Relaxed crystal structures

Ta2As (Pnnm), relaxed in r2SCAN+rVV10:
{"group": "Pnnm", "cell": {"a": 11.85, "b": 14.768, "c": 3.465}, "sites": [["Ta", "4g", 0.0274, 0.1098, 0], ["Ta", "4g", 0.0871, 0.5792, 0], ["Ta", "4g", 0.3069, 0.7033, 0], ["Ta", "4g", 0.3583, 0.4776, 0], ["Ta", "4g", 0.3859, 0.9278, 0], ["Ta", "4g", 0.4173, 0.2431, 0], ["As", "4g", 0.077, 0.2962, 0], ["As", "4g", 0.1891, 0.8494, 0], ["As", "4g", 0.2525, 0.0815, 0]]}

Ta2As (P4/nmm), relaxed in r2SCAN+rVV10:
{"group": "P4/nmm", "origin": 2, "cell": {"a": 3.388, "c": 9.148}, "sites": [["Ta", "2c", 0.25, 0.25, 0.082], ["Ta", "2c", 0.25, 0.25, 0.731], ["As", "2c", 0.25, 0.25, 0.3874]]}

Ta9As (P4/nmm), relaxed in r2SCAN+rVV10:
{"group": "P4/nmm", "origin": 2, "cell": {"a": 3.333, "c": 32.065}, "sites": [["Ta", "2c", 0.25, 0.25, 0.0253], ["Ta", "2c", 0.25, 0.25, 0.9239], ["Ta", "2c", 0.25, 0.25, 0.1266], ["Ta", "2c", 0.25, 0.25, 0.8226], ["Ta", "2c", 0.25, 0.25, 0.2279], ["Ta", "2c", 0.25, 0.25, 0.7217], ["Ta", "2c", 0.25, 0.25, 0.3292], ["Ta", "2c", 0.25, 0.25, 0.6217], ["Ta", "2c", 0.25, 0.25, 0.4317], ["As", "2c", 0.25, 0.25, 0.5333]]}

Ta5As4 (I4/m), relaxed in r2SCAN+rVV10:
{"group": "I4/m", "cell": {"a": 9.803, "c": 3.431}, "sites": [["Ta", "2a", 0, 0, 0], ["Ta", "8h", 0.3054, 0.3683, 0], ["As", "8h", 0.052, 0.2839, 0]]}

TaAs2 (C2/m), relaxed in r2SCAN+rVV10:
{"group": "C2/m", "cell": {"a": 9.344, "b": 3.403, "c": 7.775, "beta": 119.76}, "sites": [["Ta", "4i", 0.1574, 0, 0.1961], ["As", "4i", 0.4055, 0, 0.1065], ["As", "4i", 0.1397, 0, 0.5278]]}

Ta3As2 (I4/mmm), relaxed in r2SCAN+rVV10:
{"group": "I4/mmm", "cell": {"a": 3.373, "c": 15.469}, "sites": [["Ta", "2a", 0, 0, 0], ["Ta", "4e", 0, 0, 0.3928], ["As", "4e", 0, 0, 0.1801]]}

Ta4As3 (C2/m), relaxed in r2SCAN+rVV10:
{"group": "I2/m", "cell": {"a": 9.635, "b": 3.413, "c": 16.528, "beta": 95.01}, "sites": [["Ta", "4i", 0.0203, 0, 0.9045], ["Ta", "4i", 0.6742, 0, 0.5197], ["Ta", "4i", 0.7066, 0, 0.3226], ["Ta", "4i", 0.6251, 0, 0.7144], ["As", "4i", 0.0511, 0, 0.7324], ["As", "4i", 0.3141, 0, 0.9331], ["As", "4i", 0.2716, 0, 0.1332]]}

TaAs4 (C2/c), relaxed in r2SCAN+rVV10:
{"group": "C2/c", "cell": {"a": 5.786, "b": 12.034, "c": 6.333, "beta": 110.39}, "sites": [["Ta", "4e", 0, 0.9398, 0.25], ["As", "8f", 0.2296, 0.4113, 0.8271], ["As", "8f", 0.274, 0.7803, 0.1904]]}

Ta9As (Cmcm), relaxed in r2SCAN+rVV10:
{"group": "Cmcm", "cell": {"a": 3.385, "b": 10.323, "c": 20.241}, "sites": [["Ta", "4c", 0, 0.3629, 0.25], ["Ta", "8f", 0, 0.0452, 0.1746], ["Ta", "8f", 0, 0.7544, 0.1277], ["Ta", "8f", 0, 0.4462, 0.0757], ["Ta", "8f", 0, 0.1484, 0.0253], ["As", "4c", 0, 0.663, 0.25]]}
